Relaxed structures from a DFT study of AlMe2Cl adsorbed on hydroxylated wurtzite ZnO(10-10), with 3.0 terminal OH, 3.0 bridging OH and 3.0 H2O per nm²

They can include metastable forms and reference structures, such as a clean host or a free molecule. Learned potentials proposed many of the starting structures, and made any amorphous part.

A slab (AlC2ClH38O80Zn64), relaxed in r2SCAN+rVV10 with the first 88 atoms held:
186
Lattice="12.9027 0 0 0 10.3924 0 0 0 35" pbc="T T F"
H 1.854 4.167 5.003
H 8.318 4.17 5.008
H 1.847 9.373 5
H 8.319 9.37 5.009
H 6.069 4.037 5.57
H 12.515 4.037 5.569
H 6.075 9.238 5.571
H 12.517 9.236 5.568
O 1.286 4.003 5.761
O 5.088 4.026 5.765
O 7.744 4.007 5.762
O 11.533 4.026 5.764
O 1.282 9.206 5.76
O 5.092 9.226 5.764
O 7.747 9.205 5.763
O 11.533 9.224 5.76
H 4.942 3.122 6.176
H 11.389 3.121 6.174
H 4.946 8.321 6.171
H 11.388 8.32 6.169
H 1.544 2.453 6.562
H 7.999 2.456 6.565
H 1.546 7.647 6.561
H 8.002 7.651 6.565
O 4.84 1.925 7.349
O 11.291 1.925 7.347
Zn 1.596 5.087 7.326
Zn 8.048 5.091 7.327
O 4.841 7.121 7.347
O 11.292 7.121 7.347
Zn 1.595 10.286 7.326
Zn 8.048 10.287 7.33
Zn 4.858 0.016 7.388
Zn 11.307 0.016 7.384
O 1.598 1.899 7.387
O 8.049 1.902 7.389
Zn 4.857 5.213 7.388
Zn 11.308 5.212 7.388
O 1.599 7.095 7.386
O 8.051 7.097 7.39
Zn 3.285 2.573 8.286
Zn 6.37 2.577 8.334
Zn 9.738 2.574 8.288
Zn 12.822 2.575 8.333
O 3.223 4.545 8.29
O 9.675 4.546 8.292
Zn 3.287 7.769 8.285
Zn 6.372 7.772 8.333
Zn 9.739 7.77 8.288
Zn 12.823 7.772 8.332
O 3.223 9.742 8.289
O 9.676 9.742 8.292
O 0.008 4.541 8.365
O 6.46 4.542 8.366
O 0.007 9.737 8.365
O 6.46 9.737 8.367
O 3.217 1.942 10.145
O 9.669 1.943 10.146
O 3.217 7.139 10.144
O 9.669 7.139 10.147
O 0 1.941 10.18
O 6.451 1.942 10.181
Zn 0.002 5.164 10.217
Zn 3.221 5.161 10.169
Zn 6.453 5.164 10.218
Zn 9.673 5.161 10.171
O 0 7.138 10.18
O 6.451 7.138 10.181
Zn 0.001 10.359 10.217
Zn 3.221 10.357 10.169
Zn 6.452 10.36 10.218
Zn 9.673 10.357 10.171
Zn 1.617 2.58 11.08
Zn 4.825 2.575 11.082
Zn 8.068 2.58 11.08
Zn 11.278 2.576 11.082
O 1.624 4.546 11.136
O 4.824 4.545 11.131
O 8.075 4.546 11.136
O 11.277 4.545 11.132
Zn 1.617 7.777 11.079
Zn 4.826 7.771 11.081
Zn 8.068 7.777 11.08
Zn 11.279 7.772 11.082
O 1.623 9.742 11.136
O 4.824 9.74 11.131
O 8.075 9.743 11.136
O 11.276 9.74 11.132
O 1.598 7.164 12.95
Zn 1.609 0 12.979
Zn 4.85 0.001 12.975
O 1.614 1.965 12.953
O 4.853 1.969 12.969
O 8.033 1.963 12.961
O 11.281 1.958 12.952
Zn 1.602 5.195 12.982
Zn 4.85 5.179 12.986
Zn 8.061 5.187 12.992
Zn 11.285 5.185 12.983
O 4.848 7.156 12.958
O 8.049 7.159 12.952
O 11.289 7.158 12.954
Zn 8.06 10.389 12.988
Zn 11.284 10.38 12.985
Zn 3.228 2.599 13.889
Zn 9.657 2.578 13.894
Zn 12.896 2.584 13.89
O 0.001 4.56 13.915
O 3.216 4.567 13.888
O 6.457 4.562 13.937
O 9.673 4.551 13.896
Zn 3.218 7.774 13.865
Zn 6.455 7.764 13.921
Zn 9.667 7.782 13.883
Zn 12.895 7.776 13.911
O 6.444 9.749 13.942
O 0.007 9.751 13.906
O 3.233 9.751 13.897
O 9.667 9.755 13.907
Zn 6.451 2.586 13.964
Zn 3.214 0.044 15.698
O 3.219 1.979 15.743
O 9.643 1.963 15.736
Zn 3.283 5.19 15.735
Zn 9.755 5.18 15.748
O 9.659 7.145 15.72
O 3.203 7.172 15.722
Zn 6.482 0.033 15.762
Zn 9.758 0.005 15.76
O 12.897 1.957 15.752
Zn 6.398 5.159 15.813
Zn 12.825 5.186 15.774
O 6.452 7.159 15.804
O 12.898 7.155 15.782
Zn 12.83 10.382 15.762
O 6.444 1.972 15.856
Zn 1.593 2.527 16.741
Zn 11.269 2.62 16.69
O 1.61 4.521 16.686
O 8.093 4.508 16.682
O 11.291 4.528 16.721
O 4.807 4.554 16.698
Zn 4.816 7.7 16.704
Zn 11.261 7.813 16.701
O 1.624 9.705 16.68
O 4.828 9.698 16.694
O 8.07 9.687 16.695
O 11.298 9.718 16.707
Zn 4.819 2.644 16.821
Zn 1.602 7.702 16.763
Zn 8.088 7.693 16.79
Zn 8.073 2.514 16.886
H 8.132 5.049 17.517
H 1.661 5.072 17.512
H 4.753 10.238 17.52
H 1.621 10.286 17.498
H 8.198 10.276 17.512
H 11.319 0.539 17.907
H 11.193 5.726 17.915
H 4.731 5.715 18.002
O 8.579 1.261 18.272
O 1.786 1.369 18.27
O 4.393 1.401 18.328
O 11.162 1.438 18.311
O 1.927 6.619 18.321
O 8.403 6.595 18.326
O 11.045 6.631 18.317
H 3.391 1.392 18.42
O 4.557 6.63 18.365
H 10.166 1.401 18.487
H 3.567 6.634 18.538
H 10.062 6.636 18.52
H 1.256 1.557 19.049
H 8.072 1.411 19.078
H 7.843 6.719 19.098
H 1.365 6.771 19.085
Cl 6.504 3.402 19.308
H 6.678 9.968 19.372
Al 5.219 1.671 19.933
C 6.304 0.062 20.282
H 5.677 9.711 20.789
H 7.169 0.219 20.934
H 3.335 3.147 20.873
C 3.885 2.271 21.232
H 3.147 1.491 21.447
H 4.33 2.551 22.191

A slab (AlC2ClH38O80Zn64), relaxed in r2SCAN+rVV10 with the first 88 atoms held:
186
Lattice="12.9027 0 0 0 10.3924 0 0 0 35" pbc="T T F"
H 1.854 4.167 5.003
H 8.318 4.17 5.008
H 1.847 9.373 5
H 8.319 9.37 5.009
H 6.069 4.037 5.57
H 12.515 4.037 5.569
H 6.075 9.238 5.571
H 12.517 9.236 5.568
O 1.286 4.003 5.761
O 5.088 4.026 5.765
O 7.744 4.007 5.762
O 11.533 4.026 5.764
O 1.282 9.206 5.76
O 5.092 9.226 5.764
O 7.747 9.205 5.763
O 11.533 9.224 5.76
H 4.942 3.122 6.176
H 11.389 3.121 6.174
H 4.946 8.321 6.171
H 11.388 8.32 6.169
H 1.544 2.453 6.562
H 7.999 2.456 6.565
H 1.546 7.647 6.561
H 8.002 7.651 6.565
O 4.84 1.925 7.349
O 11.291 1.925 7.347
Zn 1.596 5.087 7.326
Zn 8.048 5.091 7.327
O 4.841 7.121 7.347
O 11.292 7.121 7.347
Zn 1.595 10.286 7.326
Zn 8.048 10.287 7.33
Zn 4.858 0.016 7.388
Zn 11.307 0.016 7.384
O 1.598 1.899 7.387
O 8.049 1.902 7.389
Zn 4.857 5.213 7.388
Zn 11.308 5.212 7.388
O 1.599 7.095 7.386
O 8.051 7.097 7.39
Zn 3.285 2.573 8.286
Zn 6.37 2.577 8.334
Zn 9.738 2.574 8.288
Zn 12.822 2.575 8.333
O 3.223 4.545 8.29
O 9.675 4.546 8.292
Zn 3.287 7.769 8.285
Zn 6.372 7.772 8.333
Zn 9.739 7.77 8.288
Zn 12.823 7.772 8.332
O 3.223 9.742 8.289
O 9.676 9.742 8.292
O 0.008 4.541 8.365
O 6.46 4.542 8.366
O 0.007 9.737 8.365
O 6.46 9.737 8.367
O 3.217 1.942 10.145
O 9.669 1.943 10.146
O 3.217 7.139 10.144
O 9.669 7.139 10.147
O 0 1.941 10.18
O 6.451 1.942 10.181
Zn 0.002 5.164 10.217
Zn 3.221 5.161 10.169
Zn 6.453 5.164 10.218
Zn 9.673 5.161 10.171
O 0 7.138 10.18
O 6.451 7.138 10.181
Zn 0.001 10.359 10.217
Zn 3.221 10.357 10.169
Zn 6.452 10.36 10.218
Zn 9.673 10.357 10.171
Zn 1.617 2.58 11.08
Zn 4.825 2.575 11.082
Zn 8.068 2.58 11.08
Zn 11.278 2.576 11.082
O 1.624 4.546 11.136
O 4.824 4.545 11.131
O 8.075 4.546 11.136
O 11.277 4.545 11.132
Zn 1.617 7.777 11.079
Zn 4.826 7.771 11.081
Zn 8.068 7.777 11.08
Zn 11.279 7.772 11.082
O 1.623 9.742 11.136
O 4.824 9.74 11.131
O 8.075 9.743 11.136
O 11.276 9.74 11.132
Zn 8.053 -0.001 12.982
O 1.598 1.964 12.952
O 4.837 1.961 12.954
O 8.049 1.968 12.951
O 11.299 1.961 12.958
Zn 1.608 5.193 12.988
Zn 4.833 5.184 12.984
Zn 8.061 5.196 12.979
Zn 11.302 5.199 12.976
O 1.582 7.16 12.96
O 4.83 7.155 12.952
O 8.065 7.162 12.954
O 11.305 7.166 12.969
Zn 1.61 10.383 12.991
Zn 4.834 10.381 12.982
Zn 11.301 10.376 12.987
Zn 0.004 2.569 13.922
Zn 3.216 2.587 13.884
Zn 6.443 2.58 13.911
Zn 9.67 2.579 13.865
O 3.215 4.56 13.907
O 6.458 4.556 13.907
O 9.685 4.556 13.897
O 12.896 4.554 13.942
Zn 3.206 7.775 13.894
Zn 6.444 7.78 13.892
Zn 9.68 7.795 13.889
O 3.222 9.748 13.896
O 0.006 9.759 13.936
O 6.452 9.756 13.915
O 9.667 9.764 13.888
Zn 0.001 7.783 13.963
O 3.208 1.951 15.721
O 9.654 1.979 15.722
Zn 9.666 5.24 15.699
O 3.191 7.16 15.737
O 9.671 7.175 15.744
Zn 3.305 10.378 15.746
Zn 9.733 10.389 15.733
O 0 1.965 15.804
O 6.446 1.96 15.782
Zn 0.031 5.231 15.762
Zn 3.305 5.201 15.761
Zn 6.378 5.187 15.762
O 6.446 7.154 15.755
Zn 6.374 10.383 15.774
Zn 12.85 10.357 15.812
O 12.896 7.17 15.854
Zn 11.268 2.506 16.704
Zn 4.81 2.618 16.702
O 1.618 4.491 16.698
O 4.846 4.523 16.708
O 8.075 4.51 16.68
O 11.28 4.505 16.697
Zn 8.046 7.724 16.742
Zn 4.816 7.817 16.691
O 1.643 9.706 16.679
O 4.84 9.725 16.721
O 8.061 9.718 16.686
O 11.258 9.753 16.695
Zn 1.636 2.498 16.79
Zn 8.053 2.507 16.764
Zn 11.271 7.843 16.818
Zn 1.621 7.713 16.886
H 11.209 5.046 17.524
H 1.743 5.081 17.514
H 8.075 5.091 17.499
H 1.681 10.247 17.514
H 8.113 10.27 17.512
H 4.742 0.53 17.915
H 4.861 5.735 17.908
H 11.184 0.522 18.005
O 1.953 1.399 18.326
O 4.594 1.435 18.317
O 8.379 1.424 18.321
O 2.118 6.459 18.275
O 4.704 6.634 18.311
O 8.246 6.566 18.27
O 10.857 6.606 18.332
O 11.009 1.438 18.366
H 9.855 6.591 18.421
H 3.611 1.44 18.52
H 10.018 1.44 18.538
H 3.709 6.598 18.488
H 1.39 1.516 19.096
H 7.817 1.576 19.086
H 1.612 6.612 19.081
H 7.722 6.755 19.052
Cl 0.058 8.633 19.292
H 0.228 4.811 19.469
Al 11.662 6.919 19.941
C 12.752 5.331 20.357
H 9.759 8.422 20.793
H 12.132 4.604 20.895
H 0.713 5.524 21.002
C 10.307 7.563 21.196
H 9.567 6.79 21.434
H 10.737 7.886 22.148

A slab (AlC2ClH38O80Zn64), relaxed in r2SCAN+rVV10 with the first 88 atoms held:
186
Lattice="12.9027 0 0 0 10.3924 0 0 0 35" pbc="T T F"
H 1.854 4.167 5.003
H 8.318 4.17 5.008
H 1.847 9.373 5
H 8.319 9.37 5.009
H 6.069 4.037 5.57
H 12.515 4.037 5.569
H 6.075 9.238 5.571
H 12.517 9.236 5.568
O 1.286 4.003 5.761
O 5.088 4.026 5.765
O 7.744 4.007 5.762
O 11.533 4.026 5.764
O 1.282 9.206 5.76
O 5.092 9.226 5.764
O 7.747 9.205 5.763
O 11.533 9.224 5.76
H 4.942 3.122 6.176
H 11.389 3.121 6.174
H 4.946 8.321 6.171
H 11.388 8.32 6.169
H 1.544 2.453 6.562
H 7.999 2.456 6.565
H 1.546 7.647 6.561
H 8.002 7.651 6.565
O 4.84 1.925 7.349
O 11.291 1.925 7.347
Zn 1.596 5.087 7.326
Zn 8.048 5.091 7.327
O 4.841 7.121 7.347
O 11.292 7.121 7.347
Zn 1.595 10.286 7.326
Zn 8.048 10.287 7.33
Zn 4.858 0.016 7.388
Zn 11.307 0.016 7.384
O 1.598 1.899 7.387
O 8.049 1.902 7.389
Zn 4.857 5.213 7.388
Zn 11.308 5.212 7.388
O 1.599 7.095 7.386
O 8.051 7.097 7.39
Zn 3.285 2.573 8.286
Zn 6.37 2.577 8.334
Zn 9.738 2.574 8.288
Zn 12.822 2.575 8.333
O 3.223 4.545 8.29
O 9.675 4.546 8.292
Zn 3.287 7.769 8.285
Zn 6.372 7.772 8.333
Zn 9.739 7.77 8.288
Zn 12.823 7.772 8.332
O 3.223 9.742 8.289
O 9.676 9.742 8.292
O 0.008 4.541 8.365
O 6.46 4.542 8.366
O 0.007 9.737 8.365
O 6.46 9.737 8.367
O 3.217 1.942 10.145
O 9.669 1.943 10.146
O 3.217 7.139 10.144
O 9.669 7.139 10.147
O 0 1.941 10.18
O 6.451 1.942 10.181
Zn 0.002 5.164 10.217
Zn 3.221 5.161 10.169
Zn 6.453 5.164 10.218
Zn 9.673 5.161 10.171
O 0 7.138 10.18
O 6.451 7.138 10.181
Zn 0.001 10.359 10.217
Zn 3.221 10.357 10.169
Zn 6.452 10.36 10.218
Zn 9.673 10.357 10.171
Zn 1.617 2.58 11.08
Zn 4.825 2.575 11.082
Zn 8.068 2.58 11.08
Zn 11.278 2.576 11.082
O 1.624 4.546 11.136
O 4.824 4.545 11.131
O 8.075 4.546 11.136
O 11.277 4.545 11.132
Zn 1.617 7.777 11.079
Zn 4.826 7.771 11.081
Zn 8.068 7.777 11.08
Zn 11.279 7.772 11.082
O 1.623 9.742 11.136
O 4.824 9.74 11.131
O 8.075 9.743 11.136
O 11.276 9.74 11.132
O 8.042 1.961 12.943
O 11.289 1.955 12.946
O 8.049 7.159 12.95
O 1.619 1.965 12.962
O 4.817 1.965 12.975
Zn 1.623 5.188 12.993
Zn 4.83 5.18 12.986
Zn 8.058 5.194 12.986
Zn 11.291 5.186 12.982
O 1.61 7.16 12.954
O 4.835 7.154 12.954
O 11.295 7.157 12.954
Zn 1.614 10.388 12.991
Zn 4.832 10.384 12.985
Zn 8.062 10.386 12.983
Zn 11.299 10.376 12.985
Zn 6.445 2.592 13.899
Zn 9.661 2.587 13.856
Zn 12.9 2.584 13.882
O 3.224 4.536 13.92
O 0.005 4.56 13.913
O 6.451 4.567 13.922
O 9.671 4.558 13.897
Zn 0.002 7.775 13.907
Zn 3.223 7.801 13.88
Zn 6.445 7.766 13.913
Zn 9.668 7.776 13.873
O 6.453 9.744 13.901
O 9.675 9.747 13.891
O 0.009 9.752 13.929
O 3.22 9.779 13.941
Zn 3.211 2.564 13.953
O 9.646 1.946 15.694
O 12.881 1.949 15.742
Zn 9.741 5.2 15.744
O 3.235 7.165 15.718
O 9.659 7.162 15.722
Zn 6.412 10.383 15.746
Zn 9.747 10.377 15.733
O 6.455 1.961 15.759
Zn 3.325 5.202 15.759
Zn 6.391 5.19 15.786
Zn 12.825 5.198 15.77
O 6.451 7.162 15.791
O 12.887 7.167 15.782
Zn 3.292 10.385 15.807
Zn 12.838 10.377 15.789
O 3.169 1.967 15.862
Zn 11.245 2.639 16.622
Zn 4.851 2.631 16.732
O 4.849 4.532 16.733
O 8.073 4.505 16.688
O 11.279 4.538 16.708
O 1.624 4.574 16.657
Zn 1.624 7.656 16.742
Zn 4.827 7.829 16.721
Zn 11.263 7.825 16.708
O 1.608 9.683 16.704
O 4.866 9.741 16.712
O 8.075 9.71 16.685
O 11.28 9.738 16.729
Zn 8.067 2.496 16.755
Zn 1.544 2.571 16.762
Zn 8.071 7.705 16.768
H 1.658 5.09 17.507
H 8.121 5.057 17.514
H 8.143 10.278 17.501
H 1.708 9.96 17.641
H 5.01 0.442 17.821
H 11.184 0.514 17.834
H 11.184 5.737 17.923
H 4.745 5.749 17.955
O 5.137 1.354 18.268
O 8.456 1.421 18.305
O 11.082 1.428 18.261
O 1.951 6.622 18.323
O 8.378 6.609 18.319
O 11.028 6.64 18.32
O 4.591 6.658 18.335
H 10.108 1.467 18.509
H 10.045 6.645 18.513
H 3.603 6.669 18.524
H 12.867 1.929 18.615
O 0.903 2.176 18.559
H 4.479 1.383 18.979
H 7.846 1.533 19.039
H 3.596 3.542 18.968
H 1.44 6.849 19.105
H 7.817 6.768 19.083
Cl 2.662 10.211 19.598
C 3.315 3.212 19.977
Al 1.86 1.878 20.062
H 4.243 2.96 20.501
H 2.935 4.114 20.473
H 12.788 1.045 21.478
C 0.693 1.771 21.62
H 0.224 2.733 21.848
H 1.237 1.462 22.517

A slab (AlC2ClH38O80Zn64), relaxed in r2SCAN+rVV10 with the first 88 atoms held:
186
Lattice="12.9027 0 0 0 10.3924 0 0 0 35" pbc="T T F"
H 1.854 4.167 5.003
H 8.318 4.17 5.008
H 1.847 9.373 5
H 8.319 9.37 5.009
H 6.069 4.037 5.57
H 12.515 4.037 5.569
H 6.075 9.238 5.571
H 12.517 9.236 5.568
O 1.286 4.003 5.761
O 5.088 4.026 5.765
O 7.744 4.007 5.762
O 11.533 4.026 5.764
O 1.282 9.206 5.76
O 5.092 9.226 5.764
O 7.747 9.205 5.763
O 11.533 9.224 5.76
H 4.942 3.122 6.176
H 11.389 3.121 6.174
H 4.946 8.321 6.171
H 11.388 8.32 6.169
H 1.544 2.453 6.562
H 7.999 2.456 6.565
H 1.546 7.647 6.561
H 8.002 7.651 6.565
O 4.84 1.925 7.349
O 11.291 1.925 7.347
Zn 1.596 5.087 7.326
Zn 8.048 5.091 7.327
O 4.841 7.121 7.347
O 11.292 7.121 7.347
Zn 1.595 10.286 7.326
Zn 8.048 10.287 7.33
Zn 4.858 0.016 7.388
Zn 11.307 0.016 7.384
O 1.598 1.899 7.387
O 8.049 1.902 7.389
Zn 4.857 5.213 7.388
Zn 11.308 5.212 7.388
O 1.599 7.095 7.386
O 8.051 7.097 7.39
Zn 3.285 2.573 8.286
Zn 6.37 2.577 8.334
Zn 9.738 2.574 8.288
Zn 12.822 2.575 8.333
O 3.223 4.545 8.29
O 9.675 4.546 8.292
Zn 3.287 7.769 8.285
Zn 6.372 7.772 8.333
Zn 9.739 7.77 8.288
Zn 12.823 7.772 8.332
O 3.223 9.742 8.289
O 9.676 9.742 8.292
O 0.008 4.541 8.365
O 6.46 4.542 8.366
O 0.007 9.737 8.365
O 6.46 9.737 8.367
O 3.217 1.942 10.145
O 9.669 1.943 10.146
O 3.217 7.139 10.144
O 9.669 7.139 10.147
O 0 1.941 10.18
O 6.451 1.942 10.181
Zn 0.002 5.164 10.217
Zn 3.221 5.161 10.169
Zn 6.453 5.164 10.218
Zn 9.673 5.161 10.171
O 0 7.138 10.18
O 6.451 7.138 10.181
Zn 0.001 10.359 10.217
Zn 3.221 10.357 10.169
Zn 6.452 10.36 10.218
Zn 9.673 10.357 10.171
Zn 1.617 2.58 11.08
Zn 4.825 2.575 11.082
Zn 8.068 2.58 11.08
Zn 11.278 2.576 11.082
O 1.624 4.546 11.136
O 4.824 4.545 11.131
O 8.075 4.546 11.136
O 11.277 4.545 11.132
Zn 1.617 7.777 11.079
Zn 4.826 7.771 11.081
Zn 8.068 7.777 11.08
Zn 11.279 7.772 11.082
O 1.623 9.742 11.136
O 4.824 9.74 11.131
O 8.075 9.743 11.136
O 11.276 9.74 11.132
O 4.834 1.955 12.946
O 8.06 1.96 12.95
O 1.581 1.962 12.958
O 11.297 1.964 12.965
Zn 1.611 5.191 12.988
Zn 4.834 5.186 12.984
Zn 8.057 5.195 12.985
Zn 11.298 5.184 12.986
O 1.598 7.161 12.951
O 4.838 7.157 12.955
O 8.052 7.164 12.952
O 11.297 7.159 12.96
Zn 1.61 10.387 12.988
Zn 4.837 10.376 12.985
Zn 8.065 10.385 12.985
Zn 11.293 10.387 12.981
Zn 3.212 2.583 13.872
Zn 6.444 2.582 13.889
Zn 9.671 2.592 13.883
Zn 12.896 2.584 13.948
O 0.006 4.559 13.929
O 3.219 4.556 13.902
O 6.453 4.559 13.914
O 9.671 4.561 13.893
Zn 0.005 7.77 13.918
Zn 3.216 7.779 13.888
Zn 6.444 7.773 13.914
Zn 9.668 7.777 13.877
O 6.459 9.749 13.911
O 3.218 9.752 13.903
O 9.684 9.754 13.92
O 12.896 9.754 13.94
Zn 9.658 0.044 15.735
O 3.209 1.96 15.71
O 6.436 1.953 15.748
O 9.649 1.978 15.738
Zn 9.74 5.176 15.743
O 3.201 7.146 15.726
O 9.654 7.155 15.726
Zn 0.025 0.028 15.766
Zn 3.318 0.001 15.757
O 12.883 1.973 15.843
Zn 3.296 5.183 15.755
Zn 6.373 5.185 15.775
Zn 12.859 5.169 15.795
O 0.011 7.158 15.796
O 6.445 7.153 15.785
Zn 6.38 10.377 15.77
Zn 8.027 2.526 16.749
Zn 4.82 2.621 16.691
O 1.625 4.505 16.711
O 4.834 4.529 16.72
O 8.062 4.518 16.687
O 11.285 4.553 16.707
Zn 11.276 7.674 16.707
Zn 4.809 7.811 16.705
O 1.633 9.699 16.678
O 4.846 9.716 16.716
O 8.068 9.695 16.694
O 11.272 9.672 16.667
Zn 1.643 2.506 16.805
Zn 11.245 2.636 16.786
Zn 1.631 7.707 16.802
Zn 8.056 7.695 16.772
H 1.672 5.066 17.536
H 8.108 5.075 17.512
H 1.709 10.25 17.512
H 8.059 10.285 17.511
H 11.356 9.998 17.588
H 4.827 0.547 17.924
H 4.732 5.725 17.921
H 11.156 5.677 17.95
O 2.095 1.364 18.271
O 8.186 1.357 18.267
O 4.674 1.452 18.314
O 1.931 6.593 18.331
O 4.582 6.629 18.32
O 8.365 6.597 18.32
O 11.01 6.587 18.35
O 10.795 1.68 18.417
H 3.676 1.44 18.492
H 9.808 1.551 18.474
H 3.599 6.636 18.52
H 10.027 6.61 18.542
H 7.622 1.521 19.027
H 1.54 1.436 19.056
H 1.392 6.788 19.104
H 7.808 6.758 19.087
H 0.352 3.312 19.265
Cl 12.622 9.79 19.471
Al 11.642 1.368 19.982
C 0.049 2.83 20.205
H 0.964 2.598 20.759
H 12.447 3.614 20.781
H 9.602 0.251 21.077
C 10.299 1.044 21.366
H 9.704 1.94 21.572
H 10.744 0.737 22.317
